Relaxed surfaces of Ni3V2O8 (Cmce)

Miller indices refer to the conventional cell with roughly a = 5.9 Å, b = 11.4 Å, c = 8.2 Å. A slab's termination, or an adsorbate's site, needn't be the most stable one. Unless it was free, the lattice is the bulk crystal's, which may come from another functional.

A (110) slab (12 Ni, 32 O and 8 V atoms, net moment 8 μB), relaxed in r2SCAN+rVV10+U:
52
Lattice="6.4016 0 0 0 8.2063 0 0 0 26.1195" pbc="T T F"
O 0.231 3.886 7.187
O 4.78 2.097 7.9
V 6.108 3.033 8.417
O 2.779 4.237 8.54
Ni 3.043 2.338 8.565
O 1.125 1.894 9.016
O 0.98 6.302 9.203
Ni 0.887 8.203 9.326
O 5.59 4.127 9.711
V 2.215 5.163 9.787
Ni 5.467 6.078 9.811
O 5.391 8.127 9.854
O 3.464 1.851 10.44
O 3.566 6.053 10.422
O 1.553 4.108 10.98
V 4.758 0.942 11.087
Ni 1.604 2.081 11.095
O 1.452 0.037 11.214
O 6.006 2.051 11.711
Ni 6.033 4.088 11.696
O 6.035 6.128 11.8
Ni 4.034 6.152 12.371
O 4.198 8.196 12.369
O 4.103 4.102 12.458
V 0.874 7.231 12.462
O 2.105 2.213 13.031
O 2.171 6.316 13.089
Ni 0.24 2.049 13.747
V 3.404 3.128 13.656
O 0.176 8.204 13.66
O 0.079 4.095 13.754
O 4.643 2.026 14.321
O 4.672 6.156 14.41
Ni 4.645 8.191 14.424
O 2.821 4.143 14.9
V 5.919 5.047 15.034
Ni 2.674 6.188 15.029
O 2.722 0.009 15.14
O 0.711 1.956 15.697
O 0.813 5.955 15.684
V 2.063 1.067 16.332
Ni 5.214 1.98 16.311
O 5.28 4.028 16.266
O 5.088 0.028 16.408
Ni 3.377 4.109 16.788
O 3.297 2.207 16.916
O 3.152 6.008 17.104
O 1.5 0.143 17.581
Ni 1.224 6.451 17.555
V 4.568 7.144 17.704
O 5.894 6.207 18.225
O 4.044 8 18.932

A (131) slab (24 Ni, 64 O and 16 V atoms, net moment 16 μB), relaxed in r2SCAN+rVV10+U:
104
Lattice="10.1044 0 0 4.9449 9.1581 0 0 0 27.9487" pbc="T T F"
O 8.402 6.735 7.367
O 5.177 3.034 8.025
Ni 4.486 4.749 8.011
O 5.55 6.225 8.099
O 10.861 6.198 8.294
V 9.204 6.463 8.709
O 6.41 8.701 8.848
O 7.542 2.156 9.2
O 2.409 2.308 9.254
O 3.144 4.935 9.347
Ni 12.359 6.661 9.274
V 5.542 7.383 9.34
Ni 3.058 0.417 9.545
V 5.883 2.611 9.492
O 8.457 5.037 9.544
O 13.917 7.856 9.517
O 9.129 7.967 9.698
Ni 8.382 0.478 9.785
Ni 9.139 3.262 9.933
O 4.888 1.313 10.193
V 2.361 3.626 10.226
O 9.915 1.451 10.407
O 5.818 3.945 10.55
O 10.854 4.046 10.626
O 6.245 6.785 10.82
Ni 10.593 8.664 10.779
O 11.653 7.015 11.066
Ni 7.382 5.166 11.2
O 2.338 0.627 11.411
O 7.285 0.583 11.407
V 0.726 1.029 11.825
O 3.237 3.279 11.755
O 8.246 3.288 11.789
Ni 4.034 1.417 12.158
O 3.907 6.048 12.182
O 8.98 6.069 12.21
Ni 4.871 4.218 12.438
V 7.339 1.92 12.488
Ni 9.9 4.229 12.498
V 12.419 6.519 12.531
O 9.7 8.74 12.513
O 4.881 8.841 12.549
Ni 5.646 7.008 12.733
O 5.737 2.389 12.776
O 10.816 2.41 12.826
O 6.497 5.153 13.16
O 11.531 5.151 13.242
V 8.956 7.393 13.269
Ni 2.329 3.313 13.649
O 7.336 7.787 13.604
O 12.401 7.799 13.643
O 8.092 1.429 13.934
O 3.303 1.592 14.015
O 3.938 4.381 14.305
O 9.004 4.392 14.344
Ni 14.011 8.866 14.299
V 7.384 4.786 14.68
O 4.809 7.029 14.707
O 9.843 7.027 14.788
O 0.579 0.611 15.122
O 5.658 0.632 15.173
Ni 10.694 5.172 15.216
O 11.459 3.338 15.4
O 6.64 3.439 15.436
V 3.921 5.66 15.418
V 4.056 1.102 15.461
Ni 6.44 7.95 15.451
Ni 11.469 7.962 15.511
O 7.36 6.11 15.739
Ni 7.361 1.604 15.791
O 12.433 6.131 15.767
V 10.669 1.992 16.123
O 8.094 8.892 16.159
O 13.103 8.901 16.194
O 4.11 2.438 16.541
O 9.057 2.394 16.538
Ni 8.958 7.013 16.749
O 4.687 5.165 16.883
O 10.095 5.395 17.129
Ni 5.747 3.516 17.17
O 5.486 8.134 17.322
O 10.522 8.234 17.398
O 1.48 1.571 17.541
V 13.979 8.553 17.723
O 6.507 1.708 17.755
Ni 7.2 8.918 18.016
Ni 3.013 2.543 18.164
O 7.211 4.213 18.251
Ni 8.337 2.604 18.404
O 2.423 4.324 18.432
O 7.883 7.143 18.405
V 5.512 0.41 18.456
V 10.798 4.797 18.608
O 13.196 7.244 18.601
O 8.986 0.713 18.695
O 3.853 0.866 18.749
Ni 3.981 5.519 18.675
O 9.93 3.479 19.101
V 7.136 5.717 19.24
O 5.479 5.981 19.654
O 10.79 5.955 19.85
Ni 11.854 7.431 19.938
O 11.163 9.146 19.924
O 7.938 5.444 20.581

A (130) slab (24 Ni, 64 O and 16 V atoms, net moment 16 μB), relaxed in r2SCAN+rVV10+U:
104
Lattice="8.2063 0 0 0 10.5115 0 0 0 28.8988" pbc="T T F"
O 0.071 5.113 7.38
O 6.184 6.777 7.387
Ni 1.663 4.438 7.896
O 2.061 2.642 8.081
V 7.27 6.141 8.348
O 0.289 0.609 8.468
O 5.955 9.313 8.911
O 0.136 7.489 8.961
Ni 7.842 9.374 9
V 1.082 1.87 9.222
O 3.815 7.597 9.167
Ni 1.987 7.187 9.417
O 2.27 5.253 9.529
O 6.425 5.208 9.622
O 0.035 3.034 9.971
V 4.905 8.584 9.989
O 4.217 3.295 10.117
Ni 6.265 3.304 10.072
O 2.168 1.232 10.509
Ni 4.183 1.291 10.597
O 6.149 1.342 10.581
O 3.96 9.866 10.723
V 3.185 4.477 10.796
O 0.016 9.921 10.879
Ni 2.02 9.791 11.068
O 5.879 7.773 11.212
O 1.882 7.83 11.263
Ni 6.165 5.834 11.497
O 4.095 5.633 11.607
V 7.23 0.561 11.692
O 0.028 5.828 11.714
Ni 0.036 3.765 11.995
O 2.065 3.769 11.989
O 6.215 3.786 12.068
O 0.034 1.753 12.383
Ni 2.065 1.743 12.524
O 4.1 1.902 12.504
V 0.973 7.013 12.475
O 6.3 10.273 12.892
O 2.182 10.3 12.956
Ni 6.135 8.3 13.133
V 5.111 3.034 13.265
O 8.188 8.139 13.268
O 4.089 8.311 13.367
Ni 4.108 6.267 13.632
O 6.125 6.265 13.594
O 2.09 6.263 13.651
O 4.116 4.235 13.943
O 0.034 4.375 13.978
Ni 2.067 4.225 14.078
V 3.131 9.489 14.128
O 1.922 2.258 14.439
O 6.025 2.22 14.459
Ni 6.171 0.251 14.822
V 7.234 5.499 14.768
O 4.136 0.101 14.918
O 0.014 0.245 14.955
O 6.194 8.726 15.248
Ni 0.005 8.723 15.266
O 2.022 8.724 15.304
O 8.19 6.676 15.531
V 1.009 1.444 15.635
O 4.086 6.85 15.632
Ni 2.031 6.69 15.763
O 6.285 4.689 15.941
O 2.199 4.716 16.007
O 8.203 2.576 16.398
Ni 6.17 2.736 16.372
V 5.077 7.978 16.424
O 4.139 2.723 16.517
O 2.113 0.691 16.829
Ni 4.14 0.712 16.905
O 6.169 0.709 16.908
V 3.13 3.915 17.206
O 4.131 9.163 17.185
O 8.201 9.355 17.29
Ni 2.064 9.152 17.405
O 5.985 7.159 17.636
O 1.777 7.213 17.686
Ni 6.12 5.197 17.828
O 4.121 5.069 18.022
V 7.291 0.001 18.101
O 8.06 5.122 18.177
O 2.05 3.134 18.316
Ni 0.083 3.184 18.304
O 6.272 3.244 18.39
O 0.118 1.181 18.782
Ni 2.167 1.171 18.826
O 4.14 1.44 18.927
V 0.801 6.404 18.908
O 2.327 9.778 19.278
O 6.374 9.741 19.367
Ni 6.094 7.806 19.478
V 5.187 2.604 19.677
O 7.922 7.397 19.73
Ni 3.734 5.608 19.898
O 1.847 5.673 19.987
O 4.244 7.496 19.953
O 4.391 3.864 20.431
V 3.17 8.846 20.556
O 6.168 1.835 20.818
Ni 5.766 0.039 21.003
O 2.082 8.212 21.516
O 4.173 9.879 21.522

A (111) slab (18 Ni, 48 O and 12 V atoms, net moment 12 μB), relaxed in r2SCAN+rVV10+U with the first 30 atoms held:
78
Lattice="6.4016 0 0 2.7146 9.7329 0 0 0 27.7971" pbc="T T F"
O 6.218 1.543 11.616
Ni 3.687 4.105 11.692
Ni 5.044 8.972 11.692
O 7.557 6.667 11.769
O 1.765 3.69 12.331
Ni 5.682 6.171 12.268
O 3.122 8.568 12.338
O 2.331 0.942 12.779
O 3.685 5.809 12.778
V 2.434 7.092 12.826
Ni 0.334 0.632 13.323
O 4.171 3.03 13.39
O 5.528 7.886 13.384
O 6.2 5.008 13.814
V 3.583 1.526 13.922
V 7.478 3.871 13.875
O 4.861 0.389 13.983
O 6.89 2.367 14.407
O 8.247 7.244 14.414
Ni 4.325 4.764 14.474
O 2.328 4.455 15.018
V 4.94 8.038 14.971
O 3.689 9.32 15.019
O 2.894 1.706 15.466
O 4.252 6.562 15.459
Ni 8.093 8.958 15.529
O 6.218 8.462 16.028
Ni 0.972 1.291 16.105
Ni 2.33 6.158 16.105
O 4.843 3.854 16.181
O 3.812 9.493 7.361
Ni 4.96 2.066 7.658
O 3.086 1.781 7.756
O 4.277 6.576 8.013
Ni 8.484 9.009 8.04
O 6.476 8.804 8.23
V 2.441 0.199 8.301
O 5.03 3.769 8.358
O 5.595 0.954 9.012
Ni 3.089 3.482 8.965
O 6.894 5.792 9.005
O 1.211 3.176 9.499
V 6.314 4.34 9.502
V 3.749 6.681 9.507
O 2.429 7.833 9.473
O 1.93 0.341 9.923
O 3.179 5.115 10.017
Ni 6.969 7.53 9.99
V 4.926 1.097 10.617
O 3.693 2.374 10.61
O 5.076 7.286 10.614
Ni 1.698 2.04 11.093
O 5.618 4.51 11.055
O 6.978 9.366 11.084
O 5.441 0.862 16.749
Ni 2.977 3.355 16.713
O 6.835 5.806 16.73
O 1.004 2.987 17.161
V 6.163 4.291 17.176
O 2.36 7.867 17.245
Ni 6.762 7.561 17.724
O 1.5 0.237 17.819
O 2.755 5.066 17.857
V 4.736 1.074 18.304
O 3.403 2.179 18.291
V 3.665 8.45 18.324
O 4.933 7.289 18.361
O 5.596 4.402 18.722
Ni 1.463 2.029 18.87
O 6.897 9.228 18.937
O 5.954 1.624 19.291
V 2.256 5.145 19.489
O 7.277 6.435 19.685
Ni 5.305 5.962 19.751
O 3.177 8.576 19.942
O 1.716 3.654 19.972
Ni 7.799 8.183 20.204
O 3.565 5.645 20.441
